Relaxed crystal structures

TlFeSe2 (I-4m2), relaxed in r2SCAN:
{"group": "I-4m2", "cell": {"a": 3.873, "c": 13.69}, "sites": [["Tl", "2a", 0, 0, 0], ["Fe", "2c", 0, 0.5, 0.25], ["Se", "4e", 0, 0, 0.3508]]}
